Relaxed point defects in Ge5Si11 (P1)

Each is one defect in a periodic cell, named by the atoms that it adds and removes. Nearby atoms may have rearranged, and its site needn't be the most stable one. Unless it was free, the lattice is the bulk crystal's, which may come from another functional.

One Ge vacancy (Ge19Si44, charge -4), loosely relaxed in r2SCAN:
63
Lattice="1.124 1.1695 10.1754 3.3744 -9.7359 0.0007 13.4917 0.0003 0.0005" pbc="T T T"
Si 3.366 -7.385 0.448
Si 10.085 -7.387 0.444
Si 7.835 -6.642 0.55
Si 14.62 -6.648 0.643
Si 7.916 -4.313 1.108
Si 14.61 -4.309 1.107
Si 5.663 -3.544 1.256
Si 12.364 -3.547 1.272
Si 5.617 -1.223 1.732
Si 12.343 -1.221 1.731
Si 3.402 -0.407 1.898
Si 10.118 -0.426 1.908
Si 6.823 -7.815 2.342
Si 13.504 -7.841 2.348
Ge 4.544 -7.022 2.526
Ge 11.233 -7.025 2.541
Si 4.535 -4.654 3.026
Si 11.223 -4.654 3.034
Si 2.301 -3.896 3.123
Si 8.97 -3.941 3.202
Si 2.295 -1.587 3.631
Si 9.051 -1.621 3.658
Ge 6.779 -0.813 3.809
Ge 13.509 -0.818 3.805
Si 10.119 -8.204 4.333
Si 16.898 -8.204 4.3
Ge 14.622 -7.451 4.438
Ge 7.884 -7.312 4.45
Ge 14.582 -5.037 4.874
Si 5.7 -4.352 5.053
Si 12.292 -4.388 5.129
Ge 8.068 -4.956 5.308
Ge 5.61 -2.021 5.621
Ge 12.31 -2.03 5.592
Si 3.357 -1.2 5.709
Si 10.027 -1.287 5.79
Ge 13.419 -8.662 6.228
Ge 6.757 -8.594 6.241
Si 4.476 -7.841 6.37
Si 11.19 -7.764 6.389
Ge 4.535 -5.48 6.85
Ge 10.881 -5.37 6.883
Ge 15.698 -4.736 7.036
Ge 8.956 -2.802 7.427
Ge 2.224 -2.333 7.511
Si 6.801 -1.591 7.678
Si 13.43 -1.584 7.685
Si 6.681 0.736 8.065
Si 13.443 0.743 8.089
Si 14.594 -8.22 8.308
Si 7.873 -8.109 8.344
Si 7.98 -5.722 8.551
Si 14.552 -5.899 8.811
Si 5.716 -5.108 8.938
Si 12.334 -5.1 8.862
Si 5.643 -2.767 9.384
Si 12.334 -2.783 9.411
Si 10.093 -1.999 9.484
Si 3.417 -1.979 9.585
Si 3.427 0.345 10.018
Si 10.145 0.301 10.032
Ge 7.87 1.145 10.136
Ge 1.14 1.145 10.159

One Ge vacancy (Ge19Si44, charge -3, atomic moments summing to 0.5 μB), loosely relaxed in r2SCAN:
63
Lattice="1.124 1.1695 10.1754 3.3744 -9.7359 0.0007 13.4917 0.0003 0.0005" pbc="T T T"
Si 3.414 -7.383 0.415
Si 10.108 -7.393 0.472
Si 7.87 -6.629 0.578
Si 14.651 -6.637 0.619
Si 7.898 -4.298 1.11
Si 14.609 -4.302 1.106
Si 5.64 -3.544 1.259
Si 12.362 -3.542 1.281
Si 5.611 -1.225 1.732
Si 12.343 -1.218 1.733
Si 3.395 -0.412 1.891
Si 10.124 -0.419 1.911
Si 6.807 -7.825 2.334
Si 13.535 -7.834 2.342
Ge 4.538 -7.02 2.52
Ge 11.261 -7.025 2.552
Si 4.504 -4.657 3.025
Si 11.208 -4.657 3.039
Si 2.26 -3.897 3.142
Si 8.959 -3.931 3.19
Si 2.283 -1.587 3.634
Si 9.045 -1.616 3.658
Ge 6.773 -0.816 3.803
Ge 13.498 -0.818 3.81
Si 10.127 -8.211 4.325
Si 16.896 -8.202 4.302
Ge 14.621 -7.445 4.443
Ge 7.894 -7.316 4.421
Ge 14.528 -5.042 4.906
Si 5.693 -4.345 5.03
Si 12.213 -4.373 5.159
Ge 8.056 -4.962 5.263
Ge 5.609 -2.022 5.614
Ge 12.293 -2.017 5.609
Si 3.355 -1.203 5.704
Si 10.011 -1.277 5.794
Ge 13.43 -8.656 6.235
Ge 6.762 -8.595 6.212
Si 4.482 -7.842 6.364
Si 11.185 -7.799 6.388
Ge 4.542 -5.479 6.824
Ge 10.858 -5.444 6.958
Ge 15.7 -4.729 7.035
Ge 8.951 -2.776 7.448
Ge 2.221 -2.33 7.509
Si 6.8 -1.596 7.669
Si 13.426 -1.584 7.695
Si 6.699 0.713 8.072
Si 13.447 0.743 8.086
Si 14.598 -8.216 8.312
Si 7.895 -8.138 8.309
Si 8.06 -5.767 8.581
Si 14.562 -5.898 8.804
Si 5.765 -5.084 8.879
Si 12.335 -5.094 8.896
Si 5.65 -2.762 9.376
Si 12.325 -2.776 9.426
Si 10.089 -1.981 9.496
Si 3.419 -1.974 9.574
Si 10.147 0.313 10.041
Si 3.427 0.353 10.009
Ge 7.872 1.145 10.145
Ge 1.142 1.146 10.152

One Si vacancy (Ge20Si43, charge +2), relaxed in r2SCAN:
63
Lattice="1.124 1.1695 10.1754 3.3744 -9.7359 0.0007 13.4917 0.0003 0.0005" pbc="T T T"
Ge 10.131 -9.72 0.01
Si 3.372 -7.38 0.444
Si 10.084 -7.353 0.458
Si 7.868 -6.588 0.642
Si 14.646 -6.602 0.627
Si 14.633 -4.279 1.107
Si 7.885 -4.28 1.163
Si 5.619 -3.501 1.315
Si 12.417 -3.497 1.318
Si 12.357 -1.186 1.743
Si 5.602 -1.188 1.752
Si 3.391 -0.379 1.901
Si 10.146 -0.396 1.91
Si 6.77 -7.805 2.347
Si 13.546 -7.817 2.331
Ge 4.503 -7.006 2.539
Ge 11.301 -7.019 2.54
Si 11.337 -4.674 3.049
Si 4.449 -4.65 3.042
Si 9.079 -3.872 3.195
Si 2.205 -3.828 3.159
Si 9.052 -1.569 3.645
Si 2.279 -1.529 3.645
Ge 6.774 -0.799 3.808
Ge 13.487 -0.779 3.817
Si 10.153 -8.197 4.3
Si 16.845 -8.134 4.34
Ge 7.889 -7.421 4.42
Ge 14.562 -7.336 4.437
Ge 7.855 -5.036 4.892
Ge 14.297 -4.882 4.874
Si 5.573 -4.286 5.065
Ge 12.397 -2.086 5.626
Ge 5.602 -1.96 5.621
Si 10.126 -1.261 5.706
Si 3.339 -1.17 5.714
Ge 6.724 -8.576 6.235
Ge 13.51 -8.623 6.232
Si 11.243 -7.81 6.333
Si 4.444 -7.818 6.377
Ge 4.466 -5.468 6.826
Ge 11.289 -5.434 6.826
Ge 8.967 -4.669 7.017
Ge 15.605 -4.67 6.988
Ge 2.238 -2.299 7.527
Ge 8.972 -2.3 7.53
Si 13.463 -1.583 7.737
Si 6.71 -1.514 7.703
Si 6.714 0.815 8.111
Si 13.445 0.763 8.094
Si 7.871 -8.163 8.31
Si 14.613 -8.19 8.323
Si 7.85 -5.864 8.8
Si 14.595 -5.869 8.796
Si 5.623 -5.028 8.909
Si 12.402 -5.032 8.94
Si 5.639 -2.718 9.436
Si 12.343 -2.741 9.467
Si 3.415 -1.943 9.581
Si 10.125 -1.938 9.616
Si 3.418 0.367 10.036
Si 10.147 0.373 10.052
Ge 1.149 1.157 10.16

One Si vacancy (Ge20Si43, charge -2), loosely relaxed in r2SCAN:
63
Lattice="1.124 1.1695 10.1754 3.3744 -9.7359 0.0007 13.4917 0.0003 0.0005" pbc="T T T"
Ge 10.13 -9.705 0.014
Si 3.353 -7.372 0.45
Si 10.114 -7.325 0.484
Si 7.871 -6.601 0.626
Si 14.62 -6.59 0.663
Si 7.836 -4.274 1.113
Si 14.583 -4.254 1.166
Si 5.595 -3.496 1.303
Si 12.329 -3.499 1.331
Si 5.597 -1.176 1.749
Si 12.348 -1.167 1.73
Si 3.384 -0.365 1.92
Si 10.132 -0.353 1.924
Si 6.764 -7.785 2.353
Si 13.503 -7.757 2.39
Ge 4.488 -6.982 2.548
Ge 11.265 -6.854 2.593
Si 4.419 -4.62 3.05
Si 9.042 -3.874 3.099
Si 2.157 -3.845 3.248
Si 11.318 -4.486 3.291
Si 9.032 -1.576 3.634
Si 2.259 -1.52 3.647
Ge 6.766 -0.767 3.805
Ge 13.463 -0.74 3.822
Si 10.172 -8.167 4.317
Si 16.826 -8.114 4.33
Ge 7.896 -7.404 4.428
Ge 14.543 -7.249 4.498
Ge 7.878 -5.009 4.885
Ge 14.213 -4.77 5.082
Si 5.59 -4.29 5.068
Ge 12.465 -2.422 5.379
Ge 5.601 -1.964 5.617
Si 10.219 -1.323 5.658
Si 3.33 -1.184 5.727
Ge 13.51 -8.683 6.217
Ge 6.728 -8.589 6.239
Si 4.45 -7.819 6.369
Si 11.232 -7.841 6.389
Ge 11.508 -5.427 6.567
Ge 4.512 -5.475 6.861
Ge 9.103 -4.746 6.994
Ge 15.689 -4.683 7.05
Ge 9.018 -2.346 7.479
Ge 2.222 -2.299 7.564
Si 13.403 -1.633 7.591
Si 6.732 -1.56 7.7
Si 13.441 0.708 8.055
Si 6.73 0.758 8.108
Si 7.882 -8.193 8.323
Si 14.619 -8.198 8.317
Si 7.884 -5.871 8.762
Si 14.588 -5.872 8.829
Si 5.659 -5.057 8.935
Si 12.358 -5.075 8.871
Si 12.365 -2.756 9.424
Si 5.618 -2.734 9.428
Si 3.395 -1.937 9.623
Si 10.135 -1.946 9.581
Si 3.403 0.379 10.055
Si 10.149 0.373 10.056
Ge 14.606 1.16 10.131

One Si vacancy (Ge20Si43, charge -4), loosely relaxed in r2SCAN:
63
Lattice="1.124 1.1695 10.1754 3.3744 -9.7359 0.0007 13.4917 0.0003 0.0005" pbc="T T T"
Ge 16.858 -9.722 0.012
Si 3.352 -7.355 0.482
Si 10.124 -7.331 0.477
Si 7.879 -6.596 0.636
Si 14.606 -6.603 0.645
Si 7.883 -4.265 1.145
Si 14.597 -4.266 1.145
Si 5.636 -3.499 1.295
Si 12.333 -3.53 1.337
Si 5.613 -1.176 1.744
Si 12.358 -1.2 1.766
Si 3.391 -0.388 1.919
Si 10.139 -0.387 1.916
Si 6.773 -7.8 2.346
Si 13.514 -7.804 2.374
Ge 4.506 -6.989 2.57
Ge 11.271 -6.893 2.57
Si 4.455 -4.613 3.028
Si 9.131 -3.893 3.135
Si 2.205 -3.905 3.223
Si 11.426 -4.564 3.31
Si 2.261 -1.573 3.631
Si 9.056 -1.587 3.659
Ge 6.792 -0.77 3.808
Ge 13.462 -0.826 3.879
Si 10.184 -8.157 4.327
Si 16.844 -8.199 4.319
Ge 7.904 -7.41 4.43
Ge 14.612 -7.295 4.452
Ge 7.886 -5.007 4.896
Ge 14.077 -4.835 4.896
Si 5.597 -4.294 5.067
Ge 12.381 -2.405 5.537
Ge 5.604 -1.96 5.614
Si 3.331 -1.196 5.713
Si 10.207 -1.226 5.705
Ge 6.718 -8.591 6.239
Ge 13.462 -8.613 6.208
Si 4.443 -7.821 6.376
Si 11.216 -7.737 6.404
Ge 11.487 -5.282 6.559
Ge 4.458 -5.462 6.854
Ge 15.603 -4.697 6.924
Ge 9.08 -4.732 7.029
Ge 2.189 -2.316 7.519
Ge 8.993 -2.318 7.489
Si 13.394 -1.55 7.625
Si 6.72 -1.534 7.709
Si 6.721 0.79 8.092
Si 13.449 0.753 8.111
Si 7.87 -8.184 8.334
Si 14.61 -8.173 8.307
Si 7.85 -5.854 8.782
Si 14.578 -5.849 8.792
Si 5.629 -5.053 8.938
Si 12.347 -5.056 8.878
Si 5.615 -2.728 9.426
Si 12.392 -2.731 9.424
Si 3.379 -1.958 9.589
Si 10.148 -1.954 9.576
Si 10.158 0.363 10.043
Si 3.395 0.363 10.053
Ge 11.259 -8.536 10.174

One Si vacancy (Ge20Si43, charge +1, atomic moments summing to 0.4 μB), relaxed in r2SCAN:
63
Lattice="1.124 1.1695 10.1754 3.3744 -9.7359 0.0007 13.4917 0.0003 0.0005" pbc="T T T"
Ge 10.131 -9.712 0.017
Si 3.375 -7.381 0.445
Si 10.102 -7.346 0.487
Si 7.876 -6.591 0.639
Si 14.647 -6.602 0.648
Si 7.852 -4.274 1.14
Si 14.613 -4.275 1.132
Si 5.596 -3.498 1.307
Si 12.384 -3.483 1.278
Si 12.348 -1.175 1.726
Si 5.595 -1.183 1.753
Si 3.384 -0.38 1.908
Si 10.137 -0.374 1.911
Si 6.773 -7.802 2.349
Si 13.529 -7.79 2.354
Ge 4.504 -7.008 2.544
Ge 11.29 -6.95 2.573
Si 4.436 -4.65 3.048
Si 11.302 -4.576 3.05
Si 9.042 -3.857 3.15
Si 2.177 -3.849 3.2
Si 9.033 -1.559 3.635
Si 2.272 -1.542 3.649
Ge 6.766 -0.769 3.808
Ge 13.481 -0.786 3.801
Si 10.163 -8.165 4.317
Si 16.85 -8.147 4.336
Ge 7.891 -7.409 4.426
Ge 14.57 -7.341 4.454
Ge 7.872 -5.023 4.89
Ge 14.296 -4.902 4.973
Si 5.582 -4.287 5.068
Ge 12.381 -2.157 5.544
Ge 5.601 -1.958 5.614
Si 10.125 -1.272 5.69
Si 3.333 -1.18 5.723
Ge 6.732 -8.583 6.238
Ge 13.513 -8.64 6.232
Si 4.451 -7.828 6.373
Si 11.252 -7.81 6.36
Ge 4.494 -5.478 6.838
Ge 11.404 -5.423 6.793
Ge 9.033 -4.686 7.004
Ge 15.645 -4.686 7.019
Ge 2.227 -2.308 7.538
Ge 8.979 -2.313 7.515
Si 13.431 -1.614 7.672
Si 6.71 -1.527 7.701
Si 13.441 0.735 8.072
Si 6.728 0.8 8.11
Si 7.882 -8.174 8.317
Si 14.619 -8.193 8.324
Si 7.879 -5.865 8.78
Si 14.607 -5.871 8.823
Si 5.645 -5.039 8.918
Si 12.4 -5.049 8.955
Si 5.621 -2.725 9.427
Si 12.343 -2.742 9.434
Si 3.4 -1.942 9.597
Si 10.12 -1.937 9.602
Si 3.408 0.37 10.04
Si 10.146 0.375 10.052
Ge 1.132 1.158 10.141

One Si vacancy (Ge20Si43, charge -1, atomic moments summing to 0.5 μB), loosely relaxed in r2SCAN:
63
Lattice="1.124 1.1695 10.1754 3.3744 -9.7359 0.0007 13.4917 0.0003 0.0005" pbc="T T T"
Ge 10.137 -9.707 0.029
Si 3.365 -7.372 0.445
Si 10.121 -7.331 0.523
Si 7.882 -6.595 0.642
Si 14.632 -6.593 0.673
Si 7.838 -4.267 1.12
Si 14.585 -4.255 1.152
Si 5.585 -3.495 1.307
Si 12.343 -3.468 1.28
Si 12.356 -1.15 1.714
Si 5.592 -1.177 1.757
Si 3.376 -0.377 1.917
Si 10.133 -0.361 1.92
Si 6.766 -7.794 2.354
Si 13.512 -7.77 2.391
Ge 4.496 -6.985 2.544
Ge 11.287 -6.853 2.623
Si 4.414 -4.624 3.06
Si 9.03 -3.841 3.117
Si 11.319 -4.445 3.195
Si 2.137 -3.858 3.244
Si 2.248 -1.536 3.646
Si 9.017 -1.548 3.644
Ge 13.46 -0.753 3.809
Ge 6.754 -0.747 3.813
Si 10.174 -8.147 4.34
Si 16.847 -8.135 4.318
Ge 7.897 -7.396 4.428
Ge 14.572 -7.304 4.488
Ge 7.886 -5.003 4.891
Ge 14.229 -4.88 5.074
Si 5.589 -4.287 5.075
Ge 12.385 -2.39 5.343
Ge 5.593 -1.954 5.62
Si 10.184 -1.286 5.668
Si 3.317 -1.189 5.727
Ge 13.505 -8.669 6.222
Ge 6.733 -8.589 6.236
Si 4.451 -7.831 6.361
Si 11.241 -7.833 6.407
Ge 11.54 -5.446 6.663
Ge 4.51 -5.486 6.854
Ge 9.119 -4.731 6.99
Ge 15.675 -4.7 7.055
Ge 9.015 -2.341 7.482
Ge 2.206 -2.314 7.552
Si 13.386 -1.646 7.559
Si 6.733 -1.556 7.701
Si 13.43 0.701 8.039
Si 6.732 0.766 8.124
Si 7.888 -8.182 8.32
Si 14.617 -8.194 8.315
Si 7.906 -5.862 8.768
Si 14.595 -5.874 8.848
Si 5.667 -5.051 8.926
Si 12.37 -5.08 8.929
Si 12.361 -2.753 9.398
Si 5.618 -2.732 9.423
Si 3.392 -1.935 9.61
Si 10.134 -1.946 9.582
Si 3.401 0.38 10.046
Ge 4.489 -8.571 10.11
Si 10.154 0.373 10.054

One Si vacancy (Ge20Si43, charge -3, atomic moments summing to 0.5 μB), loosely relaxed in r2SCAN:
63
Lattice="1.124 1.1695 10.1754 3.3744 -9.7359 0.0007 13.4917 0.0003 0.0005" pbc="T T T"
Si 3.342 -7.365 0.473
Si 10.12 -7.348 0.485
Si 7.883 -6.598 0.634
Si 14.602 -6.599 0.665
Si 7.858 -4.266 1.121
Si 14.583 -4.257 1.151
Si 5.614 -3.496 1.29
Si 12.322 -3.521 1.322
Si 5.608 -1.177 1.748
Si 12.36 -1.193 1.749
Si 3.391 -0.372 1.919
Si 10.144 -0.378 1.921
Si 6.769 -7.788 2.352
Si 13.495 -7.79 2.388
Ge 4.497 -6.975 2.557
Ge 11.255 -6.886 2.574
Si 4.438 -4.608 3.035
Si 9.09 -3.89 3.104
Si 2.178 -3.872 3.228
Si 11.366 -4.544 3.27
Si 9.053 -1.589 3.648
Si 2.262 -1.545 3.631
Ge 6.787 -0.769 3.809
Ge 13.473 -0.765 3.845
Si 10.184 -8.163 4.331
Si 16.828 -8.141 4.316
Ge 7.906 -7.404 4.432
Ge 14.565 -7.267 4.479
Ge 7.889 -5.003 4.888
Ge 14.138 -4.785 4.996
Si 5.594 -4.299 5.067
Ge 12.449 -2.356 5.472
Ge 5.598 -1.966 5.608
Si 10.215 -1.276 5.687
Si 3.324 -1.192 5.719
Ge 6.72 -8.589 6.236
Ge 13.479 -8.646 6.212
Si 4.442 -7.82 6.366
Si 11.22 -7.792 6.412
Ge 11.495 -5.371 6.589
Ge 4.49 -5.47 6.863
Ge 9.09 -4.748 7.016
Ge 15.649 -4.698 6.986
Ge 2.213 -2.318 7.545
Ge 9.008 -2.34 7.484
Si 13.417 -1.574 7.612
Si 6.726 -1.561 7.697
Si 13.441 0.743 8.085
Si 6.72 0.756 8.097
Si 7.877 -8.184 8.325
Si 14.61 -8.177 8.31
Si 7.864 -5.858 8.78
Si 14.578 -5.851 8.817
Si 5.64 -5.06 8.948
Si 12.344 -5.07 8.89
Si 5.614 -2.734 9.423
Si 12.389 -2.741 9.409
Si 10.153 -1.951 9.575
Si 3.389 -1.944 9.608
Si 10.157 0.37 10.049
Si 3.402 0.375 10.053
Ge 17.98 -8.565 10.162
Ge 11.254 -8.547 10.173

One interstitial Ge atom (Ge21Si44, charge +2), relaxed in r2SCAN:
65
Lattice="1.124 1.1695 10.1754 3.3744 -9.7359 0.0007 13.4917 0.0003 0.0005" pbc="T T T"
Si 3.332 -7.372 0.487
Si 10.098 -7.381 0.469
Si 7.88 -6.63 0.667
Si 14.613 -6.597 0.661
Si 7.817 -4.298 1.028
Si 14.614 -4.281 1.124
Si 5.618 -3.492 1.267
Si 12.397 -3.477 1.266
Si 5.597 -1.186 1.724
Si 12.353 -1.174 1.729
Si 3.39 -0.393 1.902
Si 10.15 -0.371 1.887
Si 6.761 -7.821 2.358
Si 13.513 -7.803 2.351
Ge 4.514 -6.996 2.54
Ge 11.254 -7.024 2.541
Si 11.27 -4.661 2.966
Si 4.509 -4.642 2.995
Si 8.975 -3.871 3.04
Si 2.305 -3.847 3.114
Si 2.308 -1.562 3.637
Si 9.005 -1.511 3.597
Ge 6.735 -0.781 3.793
Ge 13.549 -0.761 3.759
Si 10.138 -8.184 4.309
Si 16.907 -8.178 4.311
Ge 7.871 -7.471 4.438
Ge 14.651 -7.428 4.409
Ge 7.775 -5.084 4.869
Ge 14.728 -5.051 4.882
Si 12.465 -4.32 5.046
Si 5.542 -4.276 5.07
Ge 10.089 -3.531 5.289
Ge 5.591 -1.959 5.603
Ge 12.427 -1.911 5.601
Si 3.341 -1.181 5.711
Si 10.1 -1.061 5.715
Ge 6.702 -8.599 6.261
Ge 13.478 -8.475 6.274
Si 4.45 -7.821 6.381
Si 11.176 -7.846 6.375
Ge 4.513 -5.484 6.871
Ge 11.289 -5.521 6.902
Ge 15.717 -4.681 7.073
Ge 8.862 -4.763 7.162
Ge 2.233 -2.297 7.513
Ge 8.927 -2.258 7.564
Si 6.651 -1.529 7.699
Si 13.471 -1.526 7.723
Si 6.692 0.777 8.12
Si 13.454 0.788 8.113
Si 7.846 -8.225 8.336
Si 14.628 -8.164 8.351
Si 14.596 -5.859 8.823
Si 7.761 -5.949 8.915
Si 5.597 -5.051 8.967
Si 12.397 -5.042 8.98
Si 5.598 -2.735 9.423
Si 12.371 -2.727 9.421
Si 3.378 -1.95 9.589
Si 10.164 -1.928 9.591
Si 10.14 0.378 10.042
Si 3.384 0.35 10.059
Ge 11.25 -8.564 10.17
Ge 4.505 -8.55 10.17

One interstitial Ge atom (Ge21Si44, charge -2), loosely relaxed in r2SCAN:
65
Lattice="1.124 1.1695 10.1754 3.3744 -9.7359 0.0007 13.4917 0.0003 0.0005" pbc="T T T"
Ge 8.815 -9.061 0.122
Si 3.37 -7.403 0.463
Si 10.1 -7.184 0.504
Si 14.649 -6.631 0.644
Si 7.845 -6.467 0.655
Si 14.638 -4.307 1.134
Si 7.839 -4.17 1.117
Si 5.583 -3.512 1.311
Si 12.413 -3.525 1.291
Si 5.532 -1.21 1.794
Si 12.37 -1.211 1.755
Si 3.331 -0.409 1.945
Si 10.181 -0.404 1.937
Si 6.796 -7.808 2.306
Si 13.538 -7.823 2.348
Ge 4.516 -7.059 2.552
Ge 11.291 -6.997 2.565
Si 4.475 -4.72 3.019
Si 11.262 -4.632 3.031
Si 9.03 -3.868 3.13
Si 2.276 -3.904 3.163
Si 9.045 -1.575 3.641
Si 2.249 -1.606 3.669
Ge 6.776 -0.801 3.799
Ge 13.494 -0.833 3.831
Si 10.156 -8.201 4.311
Si 16.869 -8.226 4.307
Ge 7.893 -7.454 4.399
Ge 14.626 -7.449 4.431
Ge 7.866 -5.063 4.863
Ge 14.591 -5.057 4.899
Si 5.596 -4.345 5.028
Si 12.331 -4.306 5.088
Ge 5.604 -2.032 5.587
Ge 12.331 -1.993 5.636
Si 3.368 -1.209 5.687
Si 10.088 -1.208 5.724
Ge 6.719 -8.61 6.215
Ge 13.476 -8.62 6.256
Si 4.474 -7.856 6.334
Si 11.227 -7.845 6.381
Ge 4.543 -5.514 6.835
Ge 11.264 -5.508 6.867
Ge 8.955 -4.716 7.03
Ge 15.735 -4.706 7.03
Ge 2.264 -2.315 7.501
Ge 9.009 -2.329 7.537
Si 6.717 -1.581 7.693
Si 13.49 -1.565 7.692
Si 6.686 0.741 8.042
Si 13.509 0.746 8.074
Si 7.858 -8.192 8.321
Si 14.692 -8.205 8.294
Si 7.851 -5.867 8.817
Si 14.65 -5.908 8.795
Si 5.635 -5.074 8.936
Si 12.457 -5.105 8.918
Si 5.611 -2.759 9.425
Si 12.474 -2.815 9.4
Si 3.397 -1.97 9.59
Si 10.286 -2.025 9.573
Ge 8.109 -0.243 9.893
Si 3.397 0.343 10.047
Si 10.374 0.293 10.023
Ge 1.135 1.143 10.161

One interstitial Ge atom (Ge21Si44, charge -1, atomic moments summing to 0.3 μB), loosely relaxed in r2SCAN:
65
Lattice="1.124 1.1695 10.1754 3.3744 -9.7359 0.0007 13.4917 0.0003 0.0005" pbc="T T T"
Ge 8.801 -9.095 0.117
Si 3.369 -7.403 0.464
Si 10.102 -7.197 0.5
Si 14.645 -6.632 0.644
Si 7.851 -6.478 0.661
Si 14.638 -4.308 1.134
Si 7.849 -4.184 1.122
Si 5.596 -3.516 1.31
Si 12.413 -3.528 1.289
Si 12.369 -1.213 1.749
Si 5.522 -1.224 1.825
Si 3.328 -0.393 1.944
Si 10.175 -0.41 1.931
Si 6.783 -7.798 2.323
Si 13.535 -7.829 2.344
Ge 4.511 -7.048 2.549
Ge 11.292 -7.004 2.559
Si 4.481 -4.707 3.024
Si 11.264 -4.643 3.024
Si 9.037 -3.872 3.135
Si 2.28 -3.897 3.161
Si 9.05 -1.578 3.644
Si 2.257 -1.598 3.671
Ge 6.787 -0.798 3.808
Ge 13.499 -0.822 3.824
Si 10.158 -8.198 4.306
Si 16.88 -8.218 4.306
Ge 7.893 -7.449 4.41
Ge 14.632 -7.442 4.424
Ge 7.87 -5.058 4.871
Ge 14.599 -5.054 4.899
Si 5.598 -4.34 5.04
Si 12.337 -4.306 5.081
Ge 5.612 -2.024 5.59
Ge 12.341 -1.993 5.627
Si 3.37 -1.207 5.696
Si 10.097 -1.208 5.72
Ge 6.719 -8.608 6.22
Ge 13.485 -8.618 6.242
Si 4.469 -7.854 6.344
Si 11.237 -7.836 6.365
Ge 4.536 -5.512 6.841
Ge 11.269 -5.502 6.862
Ge 8.96 -4.719 7.032
Ge 15.73 -4.707 7.034
Ge 2.263 -2.318 7.504
Ge 9.015 -2.337 7.527
Si 6.727 -1.589 7.698
Si 13.49 -1.568 7.689
Si 6.672 0.742 8.004
Si 13.499 0.743 8.08
Si 7.855 -8.181 8.326
Si 14.681 -8.206 8.292
Si 7.847 -5.858 8.819
Si 14.645 -5.913 8.796
Si 5.633 -5.068 8.939
Si 12.453 -5.105 8.917
Si 5.613 -2.752 9.43
Si 12.472 -2.815 9.401
Si 3.395 -1.966 9.591
Si 10.282 -2.027 9.571
Ge 8.071 -0.252 9.885
Si 3.399 0.346 10.047
Si 10.36 0.288 10.02
Ge 1.133 1.145 10.162

One interstitial Si atom (Ge20Si45, charge -2), loosely relaxed in r2SCAN:
65
Lattice="1.124 1.1695 10.1754 3.3744 -9.7359 0.0007 13.4917 0.0003 0.0005" pbc="T T T"
Si 3.29 -7.368 0.487
Si 10.053 -7.351 0.472
Si 7.84 -6.615 0.709
Si 14.578 -6.602 0.653
Si 7.872 -4.266 1.041
Si 14.593 -4.275 1.108
Si 5.655 -3.495 1.258
Si 12.366 -3.474 1.26
Si 5.589 -1.188 1.717
Si 12.328 -1.164 1.739
Si 3.37 -0.433 1.87
Si 10.129 -0.343 1.919
Si 6.734 -7.883 2.337
Si 13.49 -7.779 2.373
Ge 4.507 -6.995 2.527
Ge 11.225 -6.987 2.55
Si 4.532 -4.626 2.993
Si 11.219 -4.619 2.979
Si 2.315 -3.866 3.106
Si 9.002 -3.831 3.089
Si 2.288 -1.572 3.614
Si 9.029 -1.544 3.615
Ge 6.756 -0.758 3.78
Ge 13.522 -0.755 3.779
Si 10.091 -8.152 4.316
Si 16.881 -8.156 4.304
Ge 7.79 -7.441 4.386
Ge 14.62 -7.427 4.449
Ge 7.836 -5.009 4.804
Ge 14.661 -5.029 4.855
Si 12.422 -4.252 4.958
Si 5.586 -4.272 5.064
Ge 12.378 -1.962 5.571
Ge 5.584 -1.94 5.591
Si 3.329 -1.168 5.691
Si 10.119 -1.221 5.664
Ge 13.468 -8.641 6.244
Ge 6.683 -8.582 6.259
Si 11.221 -7.851 6.359
Si 4.431 -7.809 6.38
Ge 9.111 -5.99 6.63
Ge 11.534 -5.504 6.743
Ge 4.498 -5.456 6.847
Ge 15.688 -4.675 7.04
Ge 2.226 -2.287 7.497
Ge 8.932 -2.215 7.478
Si 6.666 -1.499 7.693
Si 13.454 -1.517 7.678
Si 6.691 0.816 8.111
Si 13.421 0.797 8.105
Si 7.848 -8.142 8.327
Si 14.592 -8.143 8.323
Si 9.415 -4.307 8.428
Si 14.551 -5.831 8.812
Si 7.718 -5.845 8.939
Si 5.547 -5.024 8.976
Si 12.326 -4.998 8.953
Si 5.605 -2.711 9.417
Si 12.35 -2.672 9.405
Si 3.37 -1.946 9.579
Si 10.137 -1.844 9.566
Si 3.366 0.354 10.022
Si 10.148 0.445 10.068
Ge 17.973 -8.556 10.168
Ge 11.236 -8.533 10.174
